Relaxed structures: P-3m1 BaMg2As2(0001) on Fd-3m La2Zr2O7(110)

10 cells of BaMg2As2(0001) on 2 of La2Zr2O7(110), with [1-100] along [1-10]; the film is strained by −1.5% and −3.5% in the plane and +1.6% along its normal. The learned potential PET-MAD placed the film on the substrate, for up to three pairs of terminations. DFT then relaxed up to 6 Å on each side of the interface, with the rest of the substrate held and the rest of the film rigid, and the same atoms of each slab alone.

The interface (60 As, 30 Ba, 40 La, 60 Mg, 140 O and 40 Zr atoms), relaxed in r2SCAN+rVV10:
370
Lattice="7.6252 0 0 0 21.5675 0 0 0 56" pbc="T T F"
O 1.7 8.136 6.611
O 5.925 8.134 6.616
O 1.7 18.92 6.611
O 5.925 18.917 6.616
La 3.809 9.623 6.839
La 3.809 20.406 6.839
Zr 0 9.255 6.936
Zr 0 20.039 6.936
O 1.493 0.008 7.163
O 6.132 0.007 7.162
O 1.493 10.792 7.163
O 6.132 10.79 7.162
O 3.814 0.68 8.484
O 3.814 11.464 8.484
La 1.927 6.743 8.617
La 5.697 6.744 8.611
La 1.927 17.527 8.617
La 5.697 17.527 8.611
O 0 2.134 8.705
O 3.813 5.228 8.694
O 3.81 8.34 8.65
O 0 12.918 8.705
O 3.813 16.011 8.694
O 3.81 19.124 8.65
Zr 1.81 1.202 8.78
Zr 5.815 1.199 8.779
O 0 5.549 8.763
O 0.003 8.571 8.77
Zr 1.81 11.985 8.78
Zr 5.815 11.983 8.779
O 0 16.332 8.763
O 0.003 19.354 8.77
O 2.254 2.711 10.156
O 5.368 2.712 10.152
O 2.254 13.494 10.156
O 5.368 13.496 10.152
O 1.597 10.747 10.302
O 6.027 10.748 10.304
O 1.597 21.531 10.302
O 6.027 21.532 10.304
Zr 3.811 4.118 10.462
La 7.624 4.053 10.457
La 7.624 14.837 10.457
Zr 3.811 14.902 10.462
La 3.812 9.314 10.692
Zr 0 9.361 10.683
Zr 0 20.145 10.683
La 3.812 20.098 10.692
O 1.597 8.108 10.944
O 6.028 8.105 10.94
O 1.597 18.892 10.944
O 6.028 18.889 10.94
O 2.242 5.39 10.966
O 5.381 5.387 10.971
O 2.242 16.173 10.966
O 5.381 16.171 10.971
O 3.813 0 12.502
La 1.906 1.348 12.502
La 5.719 1.348 12.502
O 0 2.696 12.502
O 3.813 3.158 12.502
O 0 5.854 12.502
Zr 1.906 6.74 12.502
Zr 5.719 6.74 12.502
O 3.813 7.626 12.502
O 0 10.322 12.502
O 3.813 10.784 12.502
La 1.906 12.132 12.502
La 5.719 12.132 12.502
O 0 13.48 12.502
O 3.813 13.942 12.502
O 0 16.638 12.502
Zr 1.906 17.524 12.502
Zr 5.719 17.524 12.502
O 3.813 18.409 12.502
O 0 21.105 12.502
O 2.233 5.392 14.081
O 5.392 5.392 14.081
O 1.579 8.088 14.081
O 6.046 8.088 14.081
O 2.233 16.176 14.081
O 5.392 16.176 14.081
O 1.579 18.872 14.081
O 6.046 18.872 14.081
La 0 4.044 14.408
Zr 3.813 4.044 14.408
Zr 0 9.436 14.408
La 3.813 9.436 14.408
La 0 14.828 14.408
Zr 3.813 14.828 14.408
Zr 0 20.22 14.408
La 3.813 20.22 14.408
O 1.579 0 14.735
O 6.046 0 14.735
O 2.233 2.696 14.735
O 5.392 2.696 14.735
O 1.579 10.784 14.735
O 6.046 10.784 14.735
O 2.233 13.48 14.735
O 5.392 13.48 14.735
O 3.813 0.462 16.314
Zr 1.906 1.348 16.314
Zr 5.719 1.348 16.314
O 0 2.234 16.314
O 3.813 4.93 16.314
O 0 5.392 16.314
La 1.906 6.74 16.314
La 5.719 6.74 16.314
O 3.813 8.088 16.314
O 0 8.55 16.314
O 3.813 11.246 16.314
Zr 1.906 12.132 16.314
Zr 5.719 12.132 16.314
O 0 13.018 16.314
O 3.813 15.713 16.314
O 0 16.176 16.314
La 1.906 17.524 16.314
La 5.719 17.524 16.314
O 3.813 18.872 16.314
O 0 19.334 16.314
O 1.579 0 17.894
O 6.046 0 17.894
O 2.233 2.696 17.894
O 5.392 2.696 17.894
O 1.579 10.784 17.894
O 6.046 10.784 17.894
O 2.233 13.48 17.894
O 5.392 13.48 17.894
La 0 4.044 18.221
Zr 3.813 4.044 18.221
Zr 0 9.436 18.221
La 3.813 9.436 18.221
La 0 14.828 18.221
Zr 3.813 14.828 18.221
Zr 0 20.22 18.221
La 3.813 20.22 18.221
O 2.233 5.392 18.547
O 5.392 5.392 18.547
O 1.579 8.088 18.547
O 6.046 8.088 18.547
O 2.233 16.176 18.547
O 5.392 16.176 18.547
O 1.579 18.872 18.547
O 6.046 18.872 18.547
O 3.813 0 20.127
La 1.906 1.348 20.127
La 5.719 1.348 20.127
O 0 2.696 20.127
O 3.813 3.158 20.127
O 0 5.854 20.127
Zr 1.906 6.74 20.127
Zr 5.719 6.74 20.127
O 3.813 7.626 20.127
O 0 10.322 20.127
O 3.813 10.784 20.127
La 1.906 12.132 20.127
La 5.719 12.132 20.127
O 0 13.48 20.127
O 3.813 13.942 20.127
O 0 16.638 20.127
Zr 1.906 17.524 20.127
Zr 5.719 17.524 20.127
O 3.813 18.409 20.127
O 0 21.105 20.127
O 2.261 5.406 21.664
O 5.375 5.378 21.66
O 1.581 8.122 21.664
O 6.043 8.092 21.7
O 2.242 16.153 21.652
O 5.391 16.179 21.671
O 1.588 18.872 21.724
O 6.047 18.9 21.679
La 3.82 9.293 21.929
La 3.813 20.086 21.948
Zr 7.615 9.365 22.009
Zr 0.01 20.163 21.997
Zr 3.811 4.097 22.144
La 7.591 4.068 22.13
La 0.013 14.858 22.152
Zr 3.824 14.9 22.162
O 5.99 10.758 22.321
O 1.642 21.555 22.288
O 2.168 2.75 22.352
O 1.603 10.746 22.449
O 5.421 13.516 22.424
O 6.01 21.532 22.439
O 5.376 2.679 22.459
O 2.264 13.472 22.511
Zr 1.788 1.298 23.776
O 7.596 5.516 23.848
Zr 5.832 12.031 23.833
Zr 5.782 1.264 23.91
O 3.835 5.136 23.923
La 1.939 6.687 23.914
O 3.841 8.25 23.919
O 0.024 8.544 23.901
Zr 1.821 12.043 23.916
O 3.796 16.008 23.904
O 0.034 16.335 23.86
O 7.599 19.416 23.908
O 7.587 2.188 23.988
La 5.685 6.697 24.015
O 0.019 12.956 23.986
La 1.945 17.529 24.021
La 5.707 17.526 23.97
O 3.807 19.126 24.009
O 3.768 0.957 24.229
O 3.834 11.64 24.259
O 1.393 21.539 25.231
O 6.245 10.718 25.315
O 1.572 10.777 25.696
O 5.973 21.557 25.669
Zr 0.067 9.198 25.812
La 3.958 9.705 25.752
Zr 7.56 20.061 25.809
La 3.534 20.598 25.818
O 1.667 7.811 25.956
O 5.903 8.179 26.095
O 6.175 18.564 26.057
O 1.697 18.998 26.111
Mg 5.772 0.352 27.735
Mg 1.703 6.819 27.695
Mg 1.652 11.174 27.749
Mg 5.708 17.616 27.749
Mg 1.622 2.263 27.886
Mg 5.514 13.087 27.943
Mg 5.478 4.456 27.962
Mg 5.661 8.393 28.066
Mg 1.701 15.256 28.053
Mg 1.85 19.09 28.089
As 4.191 2.263 28.419
As 4.277 15.329 28.379
As 0.411 4.499 28.471
As 0.55 21.501 28.521
As 4.228 10.854 28.561
As 0.446 8.929 28.72
As 0.38 13.143 28.693
As 4.32 19.673 28.701
As 4.14 6.521 28.764
As 0.412 17.27 28.983
Ba 2.975 0.125 30.799
Ba 6.759 2.261 30.801
Ba 2.903 4.412 30.805
Ba 2.959 8.767 30.819
Ba 6.751 10.945 30.845
Ba 2.941 13.077 30.808
Ba 6.805 6.574 30.859
Ba 6.694 15.204 30.863
Ba 3.042 17.353 30.873
Ba 6.787 19.541 30.852
As 5.487 0.121 32.984
As 1.675 2.278 32.984
As 5.487 4.435 32.984
As 1.675 6.592 32.984
As 5.487 8.748 32.984
As 1.675 10.905 32.984
As 5.487 13.062 32.984
As 1.675 15.219 32.984
As 5.487 17.375 32.984
As 1.675 19.532 32.984
Mg 0.39 0.12 33.8
Mg 4.203 2.277 33.8
Mg 0.39 4.434 33.8
Mg 4.203 6.591 33.8
Mg 0.39 8.748 33.8
Mg 4.203 10.904 33.8
Mg 0.39 13.061 33.8
Mg 4.203 15.218 33.8
Mg 0.39 17.375 33.8
Mg 4.203 19.531 33.8
Mg 5.496 0.12 35.702
Mg 1.683 2.277 35.702
Mg 5.496 4.434 35.702
Mg 1.683 6.591 35.702
Mg 5.496 8.747 35.702
Mg 1.683 10.904 35.702
Mg 5.496 13.061 35.702
Mg 1.683 15.217 35.702
Mg 5.496 17.374 35.702
Mg 1.683 19.531 35.702
As 0.401 0.121 36.518
As 4.213 2.278 36.518
As 0.401 4.434 36.518
As 4.213 6.591 36.518
As 0.401 8.748 36.518
As 4.213 10.905 36.518
As 0.401 13.061 36.518
As 4.213 15.218 36.518
As 0.401 17.375 36.518
As 4.213 19.532 36.518
Ba 2.944 0.121 38.676
Ba 6.757 2.278 38.676
Ba 2.944 4.435 38.676
Ba 6.757 6.592 38.676
Ba 2.944 8.748 38.676
Ba 6.757 10.905 38.676
Ba 2.944 13.062 38.676
Ba 6.757 15.219 38.676
Ba 2.944 17.375 38.676
Ba 6.757 19.532 38.676
As 5.487 0.121 40.834
As 1.675 2.278 40.834
As 5.487 4.435 40.834
As 1.675 6.592 40.834
As 5.487 8.748 40.834
As 1.675 10.905 40.834
As 5.487 13.062 40.834
As 1.675 15.219 40.834
As 5.487 17.375 40.834
As 1.675 19.532 40.834
Mg 0.39 0.12 41.65
Mg 4.203 2.277 41.65
Mg 0.39 4.434 41.65
Mg 4.203 6.591 41.65
Mg 0.39 8.748 41.65
Mg 4.203 10.904 41.65
Mg 0.39 13.061 41.65
Mg 4.203 15.218 41.65
Mg 0.39 17.375 41.65
Mg 4.203 19.531 41.65
Mg 5.496 0.12 43.552
Mg 1.683 2.277 43.552
Mg 5.496 4.434 43.552
Mg 1.683 6.591 43.552
Mg 5.496 8.747 43.552
Mg 1.683 10.904 43.552
Mg 5.496 13.061 43.552
Mg 1.683 15.217 43.552
Mg 5.496 17.374 43.552
Mg 1.683 19.531 43.552
As 0.401 0.121 44.368
As 4.213 2.278 44.368
As 0.401 4.434 44.368
As 4.213 6.591 44.368
As 0.401 8.748 44.368
As 4.213 10.905 44.368
As 0.401 13.061 44.368
As 4.213 15.218 44.368
As 0.401 17.375 44.368
As 4.213 19.532 44.368
Ba 2.936 0.125 46.513
Ba 6.748 2.281 46.513
Ba 2.936 4.438 46.513
Ba 6.748 6.595 46.513
Ba 2.936 8.752 46.513
Ba 6.748 10.908 46.513
Ba 2.936 13.065 46.513
Ba 6.748 15.222 46.513
Ba 2.936 17.379 46.513
Ba 6.748 19.535 46.513
As 5.47 0.119 48.739
As 1.657 2.276 48.739
As 5.47 4.432 48.739
As 1.657 6.589 48.739
As 5.47 8.746 48.739
As 1.657 10.902 48.739
As 5.47 13.059 48.739
As 1.657 15.216 48.739
As 5.47 17.373 48.739
As 1.657 19.529 48.739
Mg 0.371 0.119 49.37
Mg 4.183 2.276 49.37
Mg 0.371 4.432 49.37
Mg 4.183 6.589 49.37
Mg 0.371 8.746 49.37
Mg 4.183 10.903 49.37
Mg 0.371 13.059 49.37
Mg 4.183 15.216 49.37
Mg 0.371 17.373 49.37
Mg 4.183 19.53 49.37

The strained slab of P-3m1 BaMg2As2(0001) alone (60 As, 30 Ba and 60 Mg atoms), relaxed in r2SCAN+rVV10:
150
Lattice="7.6252 0 0 0 21.5675 0 0 0 34.56" pbc="T T F"
Mg 5.512 0.121 6.587
Mg 1.699 2.28 6.587
Mg 5.511 4.436 6.587
Mg 1.699 6.592 6.587
Mg 5.513 8.75 6.588
Mg 1.699 10.907 6.587
Mg 5.513 13.062 6.588
Mg 1.699 15.219 6.588
Mg 5.512 17.377 6.588
Mg 1.698 19.533 6.588
As 0.415 0.121 7.22
As 4.227 2.277 7.219
As 0.414 4.434 7.22
As 4.227 6.591 7.221
As 0.416 8.747 7.222
As 4.228 10.904 7.219
As 0.416 13.06 7.22
As 4.227 15.216 7.221
As 0.415 17.374 7.22
As 4.227 19.531 7.221
Ba 2.954 0.124 9.443
Ba 6.766 2.28 9.443
Ba 2.954 4.437 9.445
Ba 6.765 6.594 9.443
Ba 2.952 8.751 9.443
Ba 6.766 10.907 9.444
Ba 2.954 13.064 9.443
Ba 6.766 15.22 9.443
Ba 2.953 17.378 9.444
Ba 6.766 19.535 9.443
As 5.485 0.125 11.588
As 1.672 2.281 11.588
As 5.485 4.438 11.588
As 1.672 6.595 11.588
As 5.485 8.752 11.588
As 1.672 10.909 11.588
As 5.485 13.065 11.588
As 1.672 15.222 11.588
As 5.485 17.379 11.588
As 1.672 19.535 11.588
Mg 0.387 0.124 12.403
Mg 4.2 2.28 12.403
Mg 0.387 4.437 12.403
Mg 4.2 6.594 12.403
Mg 0.387 8.751 12.403
Mg 4.2 10.907 12.403
Mg 0.387 13.064 12.403
Mg 4.2 15.221 12.403
Mg 0.387 17.378 12.403
Mg 4.2 19.534 12.403
Mg 5.493 0.123 14.306
Mg 1.68 2.28 14.306
Mg 5.493 4.437 14.306
Mg 1.68 6.594 14.306
Mg 5.493 8.751 14.306
Mg 1.68 10.907 14.306
Mg 5.493 13.064 14.306
Mg 1.68 15.221 14.306
Mg 5.493 17.377 14.306
Mg 1.68 19.534 14.306
As 0.398 0.124 15.121
As 4.21 2.281 15.121
As 0.398 4.438 15.121
As 4.21 6.594 15.121
As 0.398 8.751 15.121
As 4.21 10.908 15.121
As 0.398 13.065 15.121
As 4.21 15.221 15.121
As 0.398 17.378 15.121
As 4.21 19.535 15.121
Ba 2.941 0.124 17.28
Ba 6.754 2.281 17.28
Ba 2.941 4.438 17.28
Ba 6.754 6.595 17.28
Ba 2.941 8.752 17.28
Ba 6.754 10.908 17.28
Ba 2.941 13.065 17.28
Ba 6.754 15.222 17.28
Ba 2.941 17.378 17.28
Ba 6.754 19.535 17.28
As 5.485 0.125 19.438
As 1.672 2.281 19.438
As 5.485 4.438 19.438
As 1.672 6.595 19.438
As 5.485 8.752 19.438
As 1.672 10.909 19.438
As 5.485 13.065 19.438
As 1.672 15.222 19.438
As 5.485 17.379 19.438
As 1.672 19.535 19.438
Mg 0.387 0.124 20.253
Mg 4.2 2.28 20.253
Mg 0.387 4.437 20.253
Mg 4.2 6.594 20.253
Mg 0.387 8.751 20.253
Mg 4.2 10.907 20.253
Mg 0.387 13.064 20.253
Mg 4.2 15.221 20.253
Mg 0.387 17.378 20.253
Mg 4.2 19.534 20.253
Mg 5.493 0.123 22.155
Mg 1.68 2.28 22.155
Mg 5.493 4.437 22.155
Mg 1.68 6.594 22.155
Mg 5.493 8.751 22.155
Mg 1.68 10.907 22.155
Mg 5.493 13.064 22.155
Mg 1.68 15.221 22.155
Mg 5.493 17.377 22.155
Mg 1.68 19.534 22.155
As 0.398 0.124 22.971
As 4.21 2.281 22.971
As 0.398 4.438 22.971
As 4.21 6.594 22.971
As 0.398 8.751 22.971
As 4.21 10.908 22.971
As 0.398 13.065 22.971
As 4.21 15.221 22.971
As 0.398 17.378 22.971
As 4.21 19.535 22.971
Ba 2.933 0.128 25.117
Ba 6.746 2.284 25.117
Ba 2.933 4.441 25.117
Ba 6.746 6.598 25.117
Ba 2.933 8.755 25.117
Ba 6.746 10.912 25.117
Ba 2.933 13.068 25.117
Ba 6.746 15.225 25.117
Ba 2.933 17.382 25.117
Ba 6.746 19.538 25.117
As 5.467 0.122 27.343
As 1.654 2.279 27.343
As 5.467 4.435 27.343
As 1.654 6.592 27.343
As 5.467 8.749 27.343
As 1.654 10.906 27.343
As 5.467 13.062 27.343
As 1.654 15.219 27.343
As 5.467 17.376 27.343
As 1.654 19.533 27.343
Mg 0.368 0.122 27.973
Mg 4.181 2.279 27.973
Mg 0.368 4.436 27.973
Mg 4.181 6.592 27.973
Mg 0.368 8.749 27.973
Mg 4.181 10.906 27.973
Mg 0.368 13.063 27.973
Mg 4.181 15.219 27.973
Mg 0.368 17.376 27.973
Mg 4.181 19.533 27.973
